Relaxed surfaces of SrCu7O12 (Im-3)

Miller indices refer to the conventional cell with roughly a = 7.4 Å. A slab's termination, or an adsorbate's site, needn't be the most stable one. Unless it was free, the lattice is the bulk crystal's, which may come from another functional.

A (110) slab (28 Cu, 48 O and 4 Sr atoms, net moment 2.5 μB), relaxed in r2SCAN with the first 32 atoms held:
80
Lattice="7.2595 0 0 0 10.2664 0 0 0 24.9453" pbc="T T F"
O 0 0.721 11.12
O 3.63 5.854 11.12
Cu 1.815 0 11.166
Cu 5.445 0 11.166
Cu 0 2.567 11.166
Cu 3.63 2.567 11.166
O 0 4.412 11.213
Cu 1.815 5.133 11.166
Cu 5.445 5.133 11.166
Cu 0 7.7 11.166
Cu 3.63 7.7 11.166
O 3.63 9.545 11.213
O 2.358 1.621 12.112
O 4.902 1.621 12.112
O 1.272 6.754 12.112
O 5.987 6.754 12.112
O 2.292 4.234 12.833
O 4.967 4.234 12.833
O 1.338 9.367 12.833
O 5.922 9.367 12.833
O 0 2.613 13.012
O 3.63 7.746 13.012
Cu 0 0 13.733
Sr 3.63 0 13.733
Cu 1.815 2.567 13.733
Cu 5.445 2.567 13.733
Sr 0 5.133 13.733
Cu 3.63 5.133 13.733
Cu 1.815 7.7 13.733
Cu 5.445 7.7 13.733
O 3.63 2.52 14.454
O 0 7.653 14.454
O 5.909 4.011 7.75
O 4.98 9.144 7.75
O 1.347 4.015 7.752
O 2.283 9.148 7.752
O 3.626 2.621 7.921
O 0.004 7.754 7.921
Sr 3.632 5.031 8.493
Sr 7.257 10.164 8.493
Cu -0.001 4.96 8.563
Cu 3.63 10.093 8.563
Cu 1.874 2.535 8.678
Cu 5.399 2.527 8.668
Cu 1.756 7.668 8.678
Cu 5.491 7.66 8.668
O 5 0.834 9.348
O 7.258 2.382 9.276
O 5.889 5.968 9.348
O 3.632 7.515 9.276
O 2.26 0.83 9.358
O 1.37 5.964 9.358
O 2.369 3.54 10.272
O 4.891 3.549 10.283
O 1.261 8.673 10.272
O 5.998 8.682 10.283
O 1.347 0.887 14.596
O 5.954 0.942 14.588
O 2.283 6.02 14.596
O 4.935 6.075 14.588
O 6.011 3.572 15.448
O 4.878 8.705 15.448
O 1.32 3.458 15.513
O 2.309 8.591 15.513
O 3.679 0.625 16.347
Cu 3.968 2.417 16.291
Cu 7.187 2.494 16.308
Cu 2.026 5.052 16.295
O 7.211 5.758 16.347
Cu 6.922 7.55 16.291
Cu 3.702 7.627 16.308
Cu 1.604 10.185 16.295
Cu 5.457 5.104 16.377
Cu 5.432 10.238 16.377
O 3.819 4.216 16.654
O 7.07 9.349 16.654
O 1.129 1.454 17.169
O 5.77 1.644 17.158
O 2.5 6.587 17.169
O 5.119 6.777 17.158

A (100) slab (28 Cu, 48 O and 4 Sr atoms, net moment 2.9 μB), relaxed in r2SCAN:
80
Lattice="7.2595 0 0 0 7.2595 0 0 0 29.9189" pbc="T T F"
O 0.763 7.199 6.974
O 7.042 0.509 7.797
Cu 1.964 5.975 7.79
O 3.225 1.249 8.132
Cu 1.421 1.239 8.192
O 3.679 5.891 8.15
O 1.119 5.114 9.239
Sr 3.74 3.565 9.31
Cu 3.626 7.246 9.428
O 1.356 2.521 9.455
Cu 7.188 3.666 9.502
O 5.944 5.01 9.532
O 5.924 2.404 9.571
Cu 7.164 6.39 9.882
O 3.633 1.35 10.675
O 3.615 5.85 10.694
O 1.287 7.208 10.765
O 5.902 7.202 10.863
Cu 1.812 1.815 11.289
Cu 5.464 1.816 11.302
Cu 1.887 5.432 11.383
Cu 5.351 5.399 11.411
O 2.39 3.63 11.744
O 4.873 3.602 11.792
O 0.011 2.273 11.878
O 0.034 4.95 11.879
O 2.285 1.268 13.1
O 4.967 1.259 13.097
Cu 3.618 3.59 13.133
Sr 7.252 7.244 13.149
Cu 3.624 0.004 13.152
Cu 0.013 3.612 13.15
O 2.295 5.993 13.182
O 4.945 5.98 13.176
O 7.251 2.261 14.4
O 7.255 4.944 14.436
O 2.345 3.616 14.47
O 4.886 3.609 14.48
Cu 1.805 1.796 14.942
Cu 5.443 1.804 14.937
Cu 1.813 5.433 14.982
Cu 5.434 5.426 14.977
O 1.256 7.239 15.439
O 5.975 7.245 15.449
O 3.625 1.314 15.483
O 3.621 5.891 15.519
O 1.315 2.35 16.743
O 5.925 2.363 16.737
Sr 3.622 3.614 16.77
Cu 7.254 3.634 16.767
O 1.337 4.889 16.822
O 5.915 4.897 16.819
Cu 3.643 7.241 16.768
Cu 7.248 7.22 16.786
O 3.664 1.321 18.04
O 3.64 5.902 18.041
O 1.243 7.231 18.127
O 6.02 0 18.175
Cu 1.721 1.769 18.508
Cu 5.516 1.803 18.536
Cu 1.834 5.445 18.617
Cu 5.442 5.444 18.63
O 2.273 3.572 19.056
O 7.245 2.22 19.225
O 4.916 3.579 19.154
O 0.003 4.98 19.243
Cu 3.535 2.76 20.037
O 2.294 6.034 20.348
Cu 3.558 0.037 20.417
O 2.314 1.381 20.387
Cu 7.256 3.617 20.491
O 4.986 6.15 20.464
Sr 0.11 7.195 20.609
O 4.748 1.484 20.68
Cu 5.051 4.869 21.727
O 0.049 2.261 21.769
O 6.854 4.879 21.787
Cu 5.594 2.345 22.129
O 3.412 4.139 22.122
O 4.392 3.57 22.944

A (111) slab (42 Cu, 72 O and 6 Sr atoms, net moment 1.1 μB), relaxed in r2SCAN with the first 50 atoms held:
120
Lattice="10.2664 0 0 5.1332 8.891 0 0 0 28.0495" pbc="T T F"
O 1.621 0.103 11.891
O 9.367 1.352 11.891
Sr 5.133 2.964 11.929
Cu 10.266 2.964 11.929
O 4.412 7.436 11.891
Cu 7.7 7.409 11.929
Cu 12.833 7.409 11.929
O 11.166 4.575 11.967
O 8.646 5.824 11.967
O 10.988 7.382 11.967
O 6.754 0.989 12.518
O 2.613 2.547 12.518
O 6.033 5.354 12.518
Cu 0 0 12.977
Cu 5.133 0 12.977
Cu 2.567 4.445 12.977
Cu 7.7 4.445 12.977
O 9.367 3.537 13.436
O 12.787 6.344 13.436
O 8.646 7.902 13.436
Cu 2.567 1.482 14.025
O 4.412 1.509 13.987
Cu 7.7 1.482 14.025
O 6.754 3.067 13.987
O 4.234 4.316 13.987
Cu 5.133 5.927 14.025
Sr 10.266 5.927 14.025
O 10.988 1.455 14.063
O 6.033 7.539 14.063
O 13.779 8.788 14.063
O 11.887 3.953 14.614
O 7.746 5.511 14.614
O 11.166 8.318 14.614
Cu 5.133 2.964 15.073
Cu 10.266 2.964 15.073
Cu 7.7 7.409 15.073
Cu 12.833 7.409 15.073
O 2.52 0.416 15.532
O 8.646 1.974 15.532
O 4.234 6.5 15.532
Sr 0 0 16.12
Cu 5.133 0 16.12
Cu 2.567 4.445 16.12
Cu 7.7 4.445 16.12
O 9.545 4.472 16.083
O 11.887 6.03 16.083
O 9.367 7.279 16.083
O 6.033 1.612 16.158
O 3.513 2.861 16.158
O 5.854 4.419 16.158
O 5.114 4.309 7.544
Sr 10.249 5.973 7.769
O 6.214 7.668 7.861
Cu 5.638 5.981 7.983
O 7.578 5.677 8.262
O 11.31 8.218 8.278
O 11.644 3.901 8.363
Cu 5.11 3.107 8.843
Cu 7.706 7.508 8.884
Cu 12.77 7.385 8.974
Cu 10.245 3.044 9.095
O 4.183 6.541 9.05
O 2.504 0.396 9.182
O 8.835 1.97 9.234
O 9.431 4.644 9.621
O 9.389 7.324 9.648
Cu 5.195 0.033 9.717
O 6.035 1.67 9.699
O 11.814 5.955 9.727
O 3.481 2.82 9.763
Cu 12.764 4.377 9.777
Cu 7.633 4.571 9.82
Sr 5.161 8.884 9.815
O 5.836 4.473 9.969
O 11.235 2.307 10.486
O 6.668 6.881 10.516
O 12.913 8.541 10.454
Cu 2.616 1.41 10.847
Cu 7.738 1.545 10.819
Cu 5.082 5.947 10.928
Cu 10.242 5.945 10.895
O 4.287 0.587 11.249
O 7.691 3.418 11.271
O 3.491 4.923 11.263
O 11.191 2.438 16.747
O 12.878 8.469 16.735
O 6.796 6.872 16.759
Cu 2.564 1.532 17.14
Cu 7.668 1.459 17.102
Cu 5.208 5.914 17.22
Cu 10.222 5.927 17.235
O 7.635 3.298 17.537
O 4.173 0.621 17.556
O 3.582 4.922 17.619
O 1.561 0.072 18.146
O 9.32 1.346 18.051
Cu 10.165 2.94 18.195
Cu 12.88 7.418 18.231
Sr 5.153 2.955 18.324
Cu 7.7 7.446 18.261
O 4.447 7.469 18.283
O 10.963 4.558 18.365
O 11.039 7.318 18.395
O 8.677 5.917 18.451
O 6.114 5.323 18.868
O 6.792 0.836 18.953
O 2.643 2.655 19.003
Cu 12.68 4.522 19.072
Cu 7.734 4.512 19.164
Cu 0.09 0.062 19.277
Cu 10.331 8.793 19.255
O 12.76 6.268 19.635
O 9.191 3.361 19.726
O 8.601 8.128 19.753
Cu 2.844 1.062 20.026
Cu 7.985 1.876 20.016
O 6.873 3.248 20.135
O 4.589 1.308 20.196
O 8.964 0.409 20.413
O 1.15 0.816 20.495
